Relaxed structures from a DFT study of interstitial Na at the Si core of the basal 90° Shockley partial in SiC (P63mc)

They can include metastable forms and reference structures, such as a clean host or a free molecule. Learned potentials proposed many of the starting structures, and made any amorphous part.

The defect in the dipole's cell (C448NaSi448, charge +1), relaxed in r2SCAN:
897
Lattice="19.5527 -20.1928 -1.5565 17.7566 20.1928 1.5522 0 0 12.3107" pbc="T T T"
Si 8.975 -2.386 -0.185
C 8.89 -5.504 -0.063
C 17.584 -17.963 -0.013
Si 19.376 -17.34 -0.008
C 19.456 -15.448 -0.01
Si 15.941 -14.793 -0.01
Si 21.245 -14.824 -0.011
C 15.969 -12.904 -0.011
C 21.283 -12.922 -0.013
Si 14.205 -12.273 -0.011
Si 19.511 -12.289 -0.012
Si 24.851 -12.314 -0.02
C 14.203 -10.401 -0.012
C 19.517 -10.397 -0.011
C 24.861 -10.4 -0.015
Si 12.427 -9.789 -0.014
Si 17.738 -9.766 -0.011
Si 23.073 -9.768 -0.013
Si 28.433 -9.768 -0.017
C 12.409 -7.916 -0.019
C 17.714 -7.874 -0.01
C 23.056 -7.86 -0.01
C 28.443 -7.832 -0.01
Si 8.883 -7.353 -0.035
Si 14.167 -7.282 -0.012
Si 19.481 -7.243 -0.01
Si 24.83 -7.237 -0.01
Si 30.241 -7.22 -0.017
C 14.126 -5.406 -0.009
C 19.425 -5.353 -0.008
C 24.743 -5.326 -0.005
C 30.27 -5.29 -0.022
Si 10.643 -4.887 -0.019
Si 5.413 -4.812 -0.021
Si 15.868 -4.748 -0.007
Si 21.183 -4.707 -0.009
Si 26.459 -4.705 0.032
Si 32.104 -4.69 -0.012
Na 28.414 -3.596 -0.018
C 10.652 -3.056 -0.009
C 5.495 -2.926 -0.019
C 15.769 -2.857 0
C 21.073 -2.811 -0.011
C 32.203 -2.783 -0.013
Si 13.984 -2.254 0.003
Si 3.796 -2.238 0.01
Si 19.252 -2.197 -0.006
Si 24.592 -2.101 0.012
Si 30.461 -2.068 -0.036
C 13.781 -0.366 0.027
C 19.048 -0.312 -0.003
C 36.019 -0.302 -0.005
C 26.48 -2.664 0.086
C 4.059 -0.345 0.071
Si 5.936 0.243 0.122
Si 11.988 0.228 0.07
Si 27.158 0.551 0.378
Si 9.405 0.204 1.201
C 8.074 -3.028 1.362
Si 25.065 0.538 1.406
C 8.967 2.095 1.412
C 20.236 -17.979 1.533
C 22.121 -15.466 1.529
C 16.808 -15.431 1.528
Si 23.921 -14.852 1.521
Si 18.586 -14.807 1.527
C 13.325 -12.881 1.529
C 18.622 -12.912 1.527
C 23.953 -12.94 1.521
Si 16.855 -12.281 1.527
Si 22.176 -12.299 1.526
C 11.548 -10.41 1.527
C 16.857 -10.398 1.527
C 22.186 -10.398 1.528
C 27.539 -10.409 1.522
Si 9.772 -9.806 1.524
Si 15.081 -9.776 1.527
Si 20.402 -9.765 1.528
Si 25.757 -9.762 1.525
C 9.764 -7.942 1.511
C 15.059 -7.893 1.526
C 20.382 -7.865 1.53
C 25.756 -7.835 1.528
Si 11.527 -7.324 1.526
Si 16.818 -7.257 1.529
Si 22.153 -7.232 1.531
Si 27.546 -7.199 1.535
C 6.259 -5.456 1.515
C 11.507 -5.464 1.529
C 16.765 -5.372 1.532
C 22.096 -5.335 1.535
C 27.549 -5.267 1.546
Si 8.031 -4.877 1.457
Si 13.238 -4.787 1.529
Si 18.516 -4.726 1.532
Si 23.852 -4.677 1.549
C 2.896 -2.871 1.541
C 13.165 -2.896 1.541
C 18.404 -2.833 1.534
C 23.754 -2.782 1.541
Si 6.376 -2.358 1.526
Si 11.394 -2.311 1.525
Si 16.602 -2.216 1.541
Si 21.916 -2.172 1.536
Si 33.145 -2.168 1.535
C 21.682 -0.291 1.532
C 33.37 -0.277 1.504
Si 19.882 0.33 1.541
Si 35.174 0.34 1.526
Si 29.939 0.406 1.533
C 14.379 2.178 1.549
C 19.72 2.221 1.542
Si 5.184 2.796 1.544
Si 10.752 2.756 1.515
Si 16.15 2.821 1.545
Si 21.462 2.869 1.541
Si 31.863 2.9 1.546
C 5.249 4.698 1.535
C 10.688 4.659 1.53
C 16.066 4.712 1.542
C 21.393 4.751 1.546
C 31.922 4.782 1.544
Si 7.057 5.306 1.508
Si 12.469 5.313 1.539
Si 17.836 5.355 1.543
Si 28.425 5.462 1.549
C 7.077 7.229 1.526
C 12.444 7.225 1.54
C 17.798 7.25 1.543
C 23.118 7.284 1.548
C 28.425 7.324 1.543
Si 10.655 7.849 1.537
Si 16.014 7.868 1.542
Si 21.341 7.888 1.545
Si 26.65 7.918 1.549
C 10.659 9.77 1.541
C 16.009 9.764 1.543
C 21.33 9.765 1.542
C 26.643 9.777 1.539
Si 14.234 10.398 1.543
Si 19.56 10.396 1.543
Si 24.867 10.384 1.54
C 14.256 12.307 1.546
C 19.575 12.286 1.544
C 24.866 12.251 1.535
Si 16.048 12.927 1.546
Si 21.351 12.899 1.542
C 16.104 14.823 1.549
C 21.394 14.78 1.543
Si 17.903 15.45 1.549
Si 29.465 -4.722 1.646
C 29.491 -2.744 1.594
C 11.154 -0.421 1.592
C 1.351 -0.316 1.551
C 16.386 -0.331 1.558
Si 3.158 0.303 1.568
Si 14.565 0.285 1.583
C 3.356 2.195 1.551
C 30.085 2.293 1.561
C 24.908 2.388 1.553
Si 26.659 2.999 1.606
C 26.663 4.85 1.575
Si 23.144 5.407 1.553
C 18.015 17.346 1.555
Si 16.271 17.996 1.552
Si 27.632 -2.017 1.703
C 28.159 -0.21 1.75
C 6.748 -0.522 1.758
C 8.278 -0.527 2.471
Si 8.809 -2.357 2.905
Si 8.882 -7.339 3.045
C 8.879 -5.48 3.02
Si 10.617 -4.831 3.049
C 24.401 -0.235 3.003
C 30.83 -0.239 3.025
Si 7.943 2.718 2.971
C 7.955 4.642 3.025
C 17.579 -17.963 3.067
Si 19.372 -17.34 3.07
C 19.454 -15.448 3.067
Si 15.951 -14.779 3.068
Si 21.242 -14.823 3.066
C 15.976 -12.896 3.067
C 21.281 -12.921 3.065
Si 14.208 -12.275 3.069
Si 19.509 -12.289 3.067
Si 24.854 -12.315 3.058
C 14.205 -10.404 3.067
C 19.517 -10.397 3.068
C 24.865 -10.4 3.064
Si 12.43 -9.794 3.065
Si 17.737 -9.767 3.067
Si 23.081 -9.759 3.066
Si 28.433 -9.768 3.064
C 12.415 -7.926 3.059
C 17.714 -7.875 3.068
C 23.072 -7.845 3.067
C 28.446 -7.833 3.074
Si 14.169 -7.283 3.063
Si 19.48 -7.243 3.07
Si 24.852 -7.202 3.069
Si 30.249 -7.241 3.089
C 14.129 -5.407 3.064
C 19.423 -5.354 3.072
C 24.824 -5.286 3.068
C 30.306 -5.325 3.141
Si 5.414 -4.818 3.064
Si 15.867 -4.746 3.071
Si 21.181 -4.709 3.074
Si 32.126 -4.698 3.088
Si 26.614 -4.619 3.083
C 5.501 -2.94 3.072
C 10.575 -2.937 3.056
C 15.765 -2.853 3.078
C 21.067 -2.816 3.073
C 32.202 -2.803 3.086
C 26.552 -2.68 3.106
Si 3.792 -2.247 3.08
Si 13.975 -2.248 3.085
Si 19.25 -2.198 3.075
Si 24.657 -2.114 3.052
Si 30.443 -2.095 3.1
C 13.695 -0.366 3.139
C 3.977 -0.349 3.11
C 19.038 -0.315 3.073
C 36.01 -0.301 3.077
Si 5.769 0.241 3.146
Si 0.513 0.323 3.094
Si 17.239 0.312 3.086
Si 22.542 0.364 3.05
Si 32.576 0.369 3.057
C 6.07 2.132 3.067
C 11.661 2.12 3.085
C 17.067 2.204 3.082
C 22.35 2.248 3.082
C 32.715 2.259 3.079
Si 2.491 2.831 3.093
Si 13.451 2.781 3.089
Si 18.82 2.844 3.079
Si 24.066 2.933 3.103
Si 34.491 2.874 3.078
Si 29.279 3.008 3.097
C 13.376 4.68 3.08
C 18.739 4.731 3.081
C 24.028 4.802 3.102
C 29.3 4.855 3.084
Si 9.759 5.276 3.064
Si 15.156 5.334 3.082
Si 20.498 5.375 3.083
Si 25.78 5.449 3.109
Si 31.071 5.44 3.083
C 9.758 7.207 3.074
C 15.123 7.238 3.081
C 20.463 7.263 3.083
C 25.769 7.313 3.092
Si 7.978 7.859 3.068
Si 13.335 7.856 3.081
Si 18.684 7.878 3.082
Si 23.993 7.906 3.086
Si 29.309 7.921 3.083
C 13.335 9.765 3.082
C 18.674 9.765 3.082
C 23.984 9.771 3.08
Si 11.558 10.41 3.08
Si 16.902 10.397 3.082
Si 22.212 10.391 3.081
C 11.574 12.338 3.086
C 16.923 12.296 3.084
C 22.219 12.27 3.08
Si 13.376 12.946 3.085
Si 18.706 12.917 3.084
Si 23.992 12.869 3.073
C 18.76 14.807 3.086
C 13.422 14.85 3.087
Si 20.546 15.428 3.084
Si 15.239 15.467 3.088
C 15.346 17.366 3.092
Si 18.921 17.98 3.095
Si 11.818 0.219 3.187
C 27.526 2.388 3.154
Si 27.88 0.587 3.464
Si 8.341 0.213 4.293
C 8.06 -3.007 4.496
Si 29.978 0.551 4.481
C 8.796 2.082 4.502
C 20.235 -17.977 4.607
C 22.12 -15.464 4.603
C 16.805 -15.433 4.607
Si 23.92 -14.85 4.596
Si 18.585 -14.809 4.607
C 13.322 -12.888 4.607
C 18.622 -12.913 4.606
C 23.953 -12.938 4.597
Si 16.855 -12.28 4.607
Si 22.177 -12.296 4.602
C 11.548 -10.409 4.604
C 16.857 -10.397 4.607
C 22.189 -10.394 4.604
C 27.538 -10.411 4.599
Si 9.772 -9.807 4.599
Si 15.081 -9.774 4.605
Si 20.405 -9.762 4.605
Si 25.759 -9.756 4.602
C 9.764 -7.945 4.584
C 15.058 -7.891 4.604
C 20.388 -7.86 4.607
C 25.76 -7.828 4.606
Si 11.526 -7.322 4.589
Si 16.818 -7.256 4.607
Si 22.163 -7.224 4.607
Si 27.544 -7.182 4.613
C 6.26 -5.462 4.597
C 11.505 -5.458 4.582
C 16.764 -5.372 4.609
C 22.118 -5.325 4.609
C 27.538 -5.242 4.625
Si 8.022 -4.868 4.556
Si 13.244 -4.798 4.603
Si 18.515 -4.726 4.611
Si 23.892 -4.667 4.61
Si 29.345 -4.605 4.63
C 2.899 -2.865 4.621
C 13.179 -2.918 4.613
C 18.402 -2.834 4.613
C 23.796 -2.765 4.603
C 29.346 -2.632 4.615
Si 11.413 -2.364 4.626
Si 6.38 -2.299 4.608
Si 16.602 -2.217 4.617
Si 21.934 -2.171 4.605
Si 33.148 -2.172 4.614
C 1.367 -0.316 4.641
C 16.399 -0.331 4.623
C 21.686 -0.292 4.581
C 33.371 -0.28 4.609
Si 14.59 0.287 4.64
Si 19.882 0.329 4.602
Si 35.171 0.34 4.619
Si 25.113 0.392 4.602
C 3.371 2.189 4.635
C 14.395 2.18 4.622
C 19.716 2.221 4.617
C 24.956 2.287 4.634
C 30.144 2.397 4.625
Si 10.682 2.683 4.598
Si 5.205 2.782 4.627
Si 16.158 2.824 4.62
Si 21.457 2.867 4.618
Si 31.896 2.942 4.62
C 10.655 4.619 4.609
C 5.257 4.688 4.615
C 16.071 4.713 4.619
C 21.391 4.752 4.621
C 31.942 4.811 4.62
Si 7.064 5.292 4.587
Si 12.452 5.293 4.615
Si 17.839 5.356 4.62
Si 23.138 5.419 4.628
Si 28.425 5.452 4.633
C 7.08 7.222 4.603
C 12.436 7.214 4.617
C 17.8 7.251 4.62
C 23.114 7.291 4.625
C 28.425 7.318 4.624
Si 10.653 7.849 4.614
Si 16.016 7.868 4.62
Si 21.339 7.891 4.622
Si 26.65 7.917 4.627
C 10.659 9.77 4.618
C 16.01 9.764 4.62
C 21.329 9.767 4.62
C 26.643 9.776 4.616
Si 14.235 10.399 4.62
Si 19.56 10.396 4.621
Si 24.868 10.386 4.617
C 14.257 12.308 4.622
C 19.575 12.286 4.621
C 24.867 12.255 4.612
Si 16.049 12.928 4.623
Si 21.35 12.898 4.62
C 16.106 14.823 4.625
C 21.393 14.779 4.621
Si 17.904 15.451 4.626
C 18.015 17.349 4.633
Si 16.269 17.996 4.632
Si 27.376 -2.055 4.693
C 6.596 -0.402 4.687
Si 3.186 0.298 4.667
Si 26.665 2.982 4.68
C 26.66 4.838 4.652
C 11.023 -0.534 4.835
C 26.893 -0.226 4.804
C 9.482 -0.554 5.513
Si 8.975 -2.386 5.97
C 17.584 -17.964 6.142
Si 19.375 -17.341 6.146
C 19.456 -15.448 6.145
Si 15.94 -14.793 6.145
Si 21.245 -14.824 6.144
C 15.969 -12.904 6.144
C 21.283 -12.921 6.142
Si 14.205 -12.273 6.144
Si 19.511 -12.288 6.143
Si 24.852 -12.312 6.135
C 14.202 -10.401 6.143
C 19.518 -10.396 6.144
C 24.864 -10.397 6.14
Si 12.427 -9.789 6.142
Si 17.739 -9.765 6.144
Si 23.081 -9.757 6.143
Si 28.434 -9.767 6.138
C 12.409 -7.916 6.137
C 17.716 -7.873 6.145
C 23.074 -7.844 6.145
C 28.446 -7.833 6.145
Si 8.883 -7.353 6.12
Si 14.167 -7.282 6.143
Si 19.483 -7.242 6.146
Si 24.854 -7.199 6.146
Si 30.242 -7.218 6.136
C 8.889 -5.504 6.092
C 14.125 -5.406 6.146
C 19.428 -5.351 6.147
C 30.273 -5.296 6.131
Si 10.643 -4.887 6.136
Si 5.413 -4.812 6.134
Si 15.867 -4.748 6.149
Si 21.19 -4.706 6.146
Si 32.099 -4.691 6.142
C 10.652 -3.056 6.146
C 5.495 -2.926 6.136
C 21.073 -2.811 6.143
C 32.175 -2.784 6.139
Si 19.253 -2.197 6.149
Si 30.388 -2.104 6.129
C 24.228 -0.258 6.104
C 36.021 -0.303 6.15
C 30.65 -0.214 6.082
Si 22.481 0.354 6.129
Si 32.508 0.375 6.126
C 11.687 2.121 6.141
Si 7.954 2.722 6.09
C 7.958 4.645 6.125
Si 9.759 5.279 6.144
Si 7.978 7.859 6.146
C 24.826 -5.284 6.152
Si 26.615 -4.616 6.186
C 15.768 -2.857 6.156
Si 13.983 -2.254 6.158
Si 3.797 -2.238 6.166
Si 24.629 -2.111 6.168
C 13.781 -0.366 6.182
C 4.06 -0.345 6.226
C 19.048 -0.312 6.152
Si 11.988 0.228 6.226
Si 0.509 0.324 6.168
Si 17.233 0.311 6.165
C 6.101 2.141 6.183
C 17.064 2.204 6.162
C 22.342 2.247 6.152
C 32.702 2.258 6.157
C 27.514 2.358 6.23
Si 2.489 2.834 6.167
Si 13.463 2.793 6.152
Si 18.82 2.842 6.159
Si 24.061 2.938 6.156
Si 34.486 2.87 6.159
Si 29.268 2.954 6.178
C 13.381 4.687 6.155
C 18.739 4.729 6.159
C 24.026 4.804 6.16
C 29.292 4.824 6.17
Si 15.16 5.336 6.156
Si 20.498 5.374 6.161
Si 25.779 5.448 6.183
Si 31.063 5.429 6.161
C 9.758 7.208 6.151
C 15.125 7.238 6.158
C 20.463 7.262 6.161
C 25.768 7.312 6.168
Si 13.337 7.853 6.155
Si 18.684 7.877 6.16
Si 23.993 7.905 6.163
Si 29.309 7.923 6.16
C 13.339 9.759 6.157
C 18.675 9.764 6.16
C 23.984 9.771 6.157
Si 11.562 10.4 6.161
Si 16.903 10.396 6.16
Si 22.212 10.391 6.158
C 11.586 12.316 6.169
C 16.925 12.295 6.161
C 22.219 12.27 6.158
Si 13.382 12.94 6.166
Si 18.707 12.917 6.161
Si 23.993 12.866 6.153
C 13.438 14.842 6.174
C 18.762 14.808 6.163
Si 20.548 15.43 6.163
Si 15.245 15.465 6.169
C 15.35 17.363 6.171
Si 18.925 17.981 6.175
C 26.56 -2.683 6.252
Si 5.936 0.243 6.278
Si 27.166 0.545 6.532
Si 9.405 0.204 7.356
C 8.074 -3.028 7.518
Si 8.031 -4.877 7.612
Si 25.071 0.539 7.561
C 8.967 2.095 7.568
C 20.236 -17.979 7.688
C 22.121 -15.466 7.684
C 16.808 -15.431 7.683
Si 23.921 -14.852 7.676
Si 18.586 -14.807 7.682
C 13.325 -12.881 7.684
C 18.622 -12.912 7.682
C 23.953 -12.939 7.676
Si 16.855 -12.281 7.682
Si 22.177 -12.297 7.68
C 11.548 -10.41 7.682
C 16.857 -10.398 7.682
C 22.189 -10.394 7.681
C 27.539 -10.41 7.676
Si 9.772 -9.806 7.679
Si 15.081 -9.776 7.682
Si 20.404 -9.763 7.683
Si 25.759 -9.757 7.679
C 9.764 -7.942 7.667
C 15.059 -7.893 7.681
C 20.386 -7.862 7.684
C 25.762 -7.831 7.684
Si 11.527 -7.324 7.681
Si 16.818 -7.257 7.683
Si 22.16 -7.227 7.683
Si 27.549 -7.192 7.687
C 6.259 -5.456 7.671
C 11.507 -5.464 7.684
C 16.765 -5.372 7.686
C 22.11 -5.331 7.685
C 27.561 -5.265 7.7
Si 13.238 -4.787 7.684
Si 18.516 -4.726 7.685
Si 23.879 -4.675 7.685
Si 29.391 -4.658 7.662
C 2.897 -2.871 7.696
C 13.165 -2.896 7.696
C 18.403 -2.833 7.688
C 23.758 -2.781 7.685
C 29.463 -2.761 7.685
Si 6.376 -2.358 7.681
Si 11.394 -2.311 7.681
Si 16.601 -2.216 7.696
Si 21.92 -2.173 7.685
Si 33.141 -2.171 7.677
C 11.154 -0.421 7.747
C 1.352 -0.316 7.706
C 16.386 -0.331 7.713
C 21.683 -0.292 7.684
C 33.372 -0.28 7.656
Si 3.159 0.303 7.723
Si 14.565 0.285 7.738
Si 19.883 0.33 7.694
Si 35.173 0.339 7.679
Si 29.933 0.404 7.678
C 3.357 2.195 7.706
C 14.379 2.178 7.705
C 19.72 2.221 7.697
C 30.084 2.293 7.714
C 24.908 2.389 7.709
Si 5.185 2.796 7.699
Si 10.752 2.755 7.67
Si 16.15 2.821 7.7
Si 21.462 2.868 7.695
Si 31.861 2.899 7.7
C 5.25 4.698 7.69
C 10.687 4.659 7.685
C 16.067 4.711 7.697
C 21.394 4.751 7.7
C 31.921 4.782 7.699
C 26.663 4.85 7.73
Si 7.057 5.306 7.663
Si 12.469 5.312 7.694
Si 17.837 5.355 7.698
Si 23.143 5.407 7.706
Si 28.425 5.463 7.705
C 7.077 7.229 7.681
C 12.444 7.223 7.695
C 17.799 7.249 7.698
C 23.118 7.284 7.703
C 28.425 7.324 7.699
Si 10.655 7.846 7.692
Si 16.015 7.866 7.698
Si 21.341 7.888 7.7
Si 26.65 7.919 7.704
C 10.658 9.764 7.695
C 16.011 9.762 7.698
C 21.33 9.765 7.698
C 26.643 9.778 7.694
Si 14.236 10.394 7.698
Si 19.561 10.395 7.698
Si 24.867 10.384 7.695
C 14.263 12.302 7.7
C 19.576 12.286 7.699
C 24.866 12.251 7.69
Si 16.052 12.926 7.701
Si 21.351 12.899 7.697
C 16.112 14.821 7.703
C 21.394 14.78 7.698
Si 17.907 15.449 7.704
C 18.017 17.346 7.71
Si 16.274 17.996 7.707
Si 27.665 -2.087 7.757
Si 26.659 2.999 7.758
C 6.748 -0.522 7.913
C 28.161 -0.236 7.893
C 8.278 -0.527 8.627
Si 8.809 -2.357 9.061
Si 7.942 2.718 9.126
C 17.579 -17.962 9.221
Si 19.372 -17.34 9.225
C 19.454 -15.447 9.222
Si 15.951 -14.78 9.223
Si 21.242 -14.823 9.221
C 15.976 -12.897 9.223
C 21.281 -12.921 9.218
Si 14.207 -12.275 9.224
Si 19.509 -12.289 9.221
Si 24.854 -12.315 9.212
C 14.205 -10.404 9.222
C 19.517 -10.397 9.221
C 24.865 -10.4 9.217
Si 12.43 -9.794 9.22
Si 17.737 -9.767 9.222
Si 23.08 -9.76 9.22
Si 28.434 -9.77 9.217
C 12.415 -7.926 9.215
C 17.714 -7.875 9.222
C 23.071 -7.846 9.223
C 28.447 -7.836 9.224
Si 8.882 -7.339 9.201
Si 14.169 -7.283 9.218
Si 19.48 -7.243 9.222
Si 24.851 -7.204 9.221
Si 30.252 -7.249 9.21
C 8.878 -5.48 9.175
C 14.129 -5.407 9.219
C 19.423 -5.354 9.224
C 24.822 -5.288 9.224
C 30.314 -5.337 9.168
Si 5.414 -4.818 9.22
Si 10.617 -4.831 9.204
Si 15.867 -4.746 9.225
Si 21.181 -4.709 9.22
Si 32.131 -4.7 9.211
Si 26.611 -4.621 9.222
C 5.501 -2.94 9.228
C 10.575 -2.937 9.211
C 15.765 -2.853 9.233
C 21.066 -2.816 9.223
C 32.208 -2.805 9.224
C 26.541 -2.682 9.209
Si 3.792 -2.247 9.236
Si 13.975 -2.248 9.24
Si 19.249 -2.198 9.228
Si 24.648 -2.114 9.19
Si 30.451 -2.097 9.198
C 19.038 -0.315 9.227
C 36.01 -0.301 9.23
C 24.394 -0.233 9.156
C 30.832 -0.239 9.165
Si 0.513 0.323 9.249
Si 17.239 0.312 9.24
Si 22.537 0.365 9.203
Si 32.576 0.369 9.205
C 6.07 2.131 9.222
C 11.661 2.12 9.241
C 17.066 2.204 9.237
C 22.348 2.249 9.237
C 32.715 2.259 9.232
Si 2.491 2.831 9.248
Si 13.451 2.781 9.244
Si 18.82 2.844 9.234
Si 34.491 2.874 9.232
Si 29.279 3.007 9.249
C 7.954 4.641 9.181
C 13.377 4.68 9.235
C 18.739 4.73 9.236
C 29.3 4.855 9.239
Si 9.759 5.276 9.22
Si 15.157 5.333 9.237
Si 20.498 5.375 9.238
Si 31.071 5.44 9.238
C 9.758 7.206 9.23
C 15.124 7.236 9.237
C 20.463 7.263 9.238
C 25.769 7.313 9.247
Si 7.978 7.859 9.223
Si 13.336 7.854 9.236
Si 18.684 7.877 9.237
Si 23.993 7.906 9.242
Si 29.309 7.921 9.238
C 13.337 9.76 9.237
C 18.675 9.764 9.237
C 23.983 9.771 9.235
Si 11.56 10.402 9.231
Si 16.903 10.396 9.237
Si 22.212 10.391 9.236
C 11.582 12.323 9.228
C 16.925 12.295 9.24
C 22.219 12.27 9.235
Si 13.381 12.941 9.234
Si 18.707 12.917 9.239
Si 23.992 12.869 9.229
C 13.435 14.844 9.23
C 18.762 14.807 9.242
Si 20.547 15.427 9.24
Si 15.244 15.465 9.237
C 15.345 17.364 9.241
Si 18.923 17.98 9.25
C 13.695 -0.366 9.295
C 3.977 -0.349 9.265
Si 5.769 0.24 9.301
Si 11.818 0.219 9.342
C 27.527 2.385 9.304
Si 24.063 2.937 9.255
C 24.027 4.805 9.256
Si 25.78 5.449 9.263
Si 27.878 0.579 9.593
Si 8.341 0.213 10.448
Si 29.434 -4.699 10.629
Si 29.976 0.544 10.624
C 9.765 -7.945 10.739
Si 11.526 -7.322 10.745
C 11.505 -5.458 10.737
Si 8.022 -4.868 10.711
Si 23.863 -4.67 10.745
C 8.059 -3.007 10.651
C 23.786 -2.767 10.75
C 29.421 -2.626 10.702
C 21.681 -0.291 10.735
C 8.796 2.082 10.658
Si 7.064 5.292 10.742
C 20.234 -17.977 10.763
C 22.12 -15.464 10.758
C 16.806 -15.433 10.762
Si 23.92 -14.851 10.751
Si 18.586 -14.808 10.762
C 13.322 -12.889 10.763
C 18.622 -12.913 10.761
C 23.952 -12.939 10.751
Si 16.856 -12.28 10.762
Si 22.176 -12.299 10.756
C 11.549 -10.41 10.759
C 16.857 -10.398 10.762
C 22.186 -10.398 10.757
C 27.538 -10.411 10.754
Si 9.772 -9.807 10.754
Si 15.081 -9.774 10.76
Si 20.403 -9.764 10.76
Si 25.757 -9.762 10.756
C 15.058 -7.891 10.759
C 20.384 -7.863 10.761
C 25.755 -7.834 10.762
Si 16.818 -7.256 10.761
Si 22.156 -7.23 10.759
Si 27.541 -7.194 10.763
C 6.26 -5.462 10.752
C 16.765 -5.372 10.764
C 22.102 -5.33 10.759
C 27.531 -5.25 10.771
Si 13.245 -4.798 10.758
Si 18.515 -4.726 10.764
C 2.898 -2.865 10.776
C 13.179 -2.918 10.768
C 18.403 -2.834 10.768
Si 11.413 -2.364 10.781
Si 6.38 -2.299 10.764
Si 16.603 -2.217 10.772
Si 21.926 -2.17 10.755
Si 33.155 -2.17 10.757
Si 27.267 -1.991 10.776
C 6.596 -0.402 10.843
C 1.366 -0.316 10.796
C 16.4 -0.331 10.779
C 33.371 -0.279 10.761
Si 3.186 0.298 10.822
Si 14.59 0.287 10.795
Si 19.879 0.33 10.756
Si 35.171 0.34 10.772
Si 25.089 0.409 10.752
C 3.371 2.189 10.79
C 14.395 2.18 10.778
C 19.715 2.221 10.772
C 24.95 2.296 10.788
C 30.143 2.392 10.777
Si 10.682 2.683 10.754
Si 5.205 2.782 10.783
Si 16.158 2.824 10.776
Si 21.455 2.869 10.773
Si 31.895 2.941 10.773
Si 26.664 2.979 10.832
C 10.655 4.619 10.765
C 5.257 4.688 10.77
C 16.071 4.713 10.775
C 21.391 4.753 10.777
C 26.661 4.836 10.806
C 31.941 4.81 10.775
Si 12.452 5.293 10.771
Si 17.839 5.356 10.775
Si 23.137 5.42 10.783
Si 28.425 5.451 10.788
C 7.08 7.221 10.759
C 12.437 7.213 10.772
C 17.8 7.251 10.776
C 23.114 7.292 10.78
C 28.425 7.317 10.78
Si 10.654 7.848 10.769
Si 16.016 7.868 10.775
Si 21.339 7.891 10.777
Si 26.65 7.917 10.783
C 10.66 9.769 10.772
C 16.01 9.763 10.776
C 21.328 9.767 10.775
C 26.643 9.775 10.772
Si 14.235 10.399 10.775
Si 19.559 10.396 10.776
Si 24.868 10.386 10.773
C 14.257 12.308 10.777
C 19.575 12.286 10.778
C 24.867 12.255 10.767
Si 16.049 12.928 10.778
Si 21.35 12.898 10.775
C 16.106 14.823 10.779
C 21.393 14.779 10.777
Si 17.904 15.451 10.781
C 18.015 17.349 10.787
Si 16.269 17.996 10.783
C 26.868 -0.193 10.947
C 11.023 -0.534 10.991
C 9.482 -0.554 11.668
C 30.66 -0.197 12.238
Si 7.954 2.722 12.245
C 24.216 -0.251 12.258
Si 0.508 0.324 12.323
Si 17.233 0.311 12.321
Si 22.471 0.358 12.285
Si 32.517 0.383 12.281
C 6.101 2.141 12.338
C 11.688 2.121 12.297
C 17.064 2.204 12.318
C 22.339 2.25 12.308
C 32.704 2.262 12.312
Si 2.489 2.834 12.322
Si 13.463 2.793 12.308
Si 18.82 2.842 12.314
Si 24.058 2.941 12.312
Si 34.488 2.872 12.314
Si 29.269 2.951 12.332
C 7.958 4.645 12.28
C 13.381 4.687 12.31
C 18.739 4.729 12.315
C 24.025 4.806 12.316
C 29.293 4.821 12.325
Si 9.759 5.28 12.299
Si 15.159 5.337 12.312
Si 20.498 5.374 12.316
Si 25.78 5.447 12.338
Si 31.064 5.428 12.316
C 9.759 7.209 12.307
C 15.125 7.239 12.313
C 20.463 7.262 12.316
C 25.768 7.311 12.323
Si 7.978 7.858 12.301
Si 13.336 7.855 12.31
Si 18.683 7.878 12.315
Si 23.993 7.905 12.319
Si 29.309 7.922 12.316
C 13.337 9.762 12.312
C 18.674 9.765 12.315
C 23.984 9.77 12.313
Si 11.56 10.404 12.313
Si 16.902 10.397 12.315
Si 22.212 10.391 12.314
C 11.58 12.326 12.315
C 16.923 12.297 12.317
C 22.219 12.27 12.313
Si 13.379 12.943 12.317
Si 18.705 12.918 12.317
Si 23.993 12.866 12.308
C 13.429 14.846 12.318
C 18.76 14.808 12.319
Si 20.547 15.43 12.318
Si 15.242 15.466 12.32
C 15.352 17.364 12.323
Si 18.923 17.981 12.33
C 27.512 2.358 12.385
